Computed properties of CuInOS (Pmm2)

This crystal was modelled from TlInOS (Pmm2; itself a randomly generated crystal) by replacing Tl by Na, then replacing Na by Cu.

We optimised the atoms and lattice with plane-wave PBE in GPAW, keeping the symmetry. For comparison we relaxed it with the machine-learned potential MACE-MPA-0.

Computing times, on virtual CPUs of a shared server
Method | k-points | One run
PBE (GPAW) | 10×9×6 | 2.9 min on 2 CPUs
r2SCAN (VASP) | 10×9×6 | not given
MACE-MPA-0 | n/a | under 1 s on 1 CPU
One run is the wall time to compute the 4-atom cell from scratch, at fixed geometry with those k-points, plus any analysis of its bands, orbitals and charges, which differs between methods.

The cell's proportions changed by 24% as it relaxed. The density of states is a broadened average over interpolated bands, and can be 20% or more from the value at the Fermi level itself. The formation energy's elemental references include the S8 molecule. The Fermi velocity is from interpolated bands, which at times puts it 10 to 20% too low.

data_CuInOS
_symmetry_space_group_name_H-M 'Pmm2'
_symmetry_Int_Tables_number 25
_cell_length_a 3.719
_cell_length_b 3.824
_cell_length_c 5.003
_cell_angle_alpha 90
_cell_angle_beta 90
_cell_angle_gamma 90
loop_
_atom_site_label
_atom_site_fract_x
_atom_site_fract_y
_atom_site_fract_z
O1 0.5 0 0.2474
S1 0 0.5 0.7171
In1 0 0 0.0419
Cu1 0.5 0.5 0.4636

Property | Method and value
Formation energy (eV/atom) | PBE gives −0.651, MACE-MPA-0 gives −0.716
Volume per atom (Å³) | PBE gives 17.79, MACE-MPA-0 gives 17.77
Bulk modulus (GPa) | MACE-MPA-0 gives 64
Density of states at E_F (states/eV per atom) | PBE gives 0.19
Mean Fermi velocity (10⁵ m/s) | PBE gives 2.2

It has no band gap in PBE, and the states at the Fermi level are mainly Cu d and S p. Local-orbital PBE in the program CP2K has no result, as it failed a test of convergence.

At 0 K, MACE-MPA-0 finds no imaginary vibration in a supercell of 32 atoms.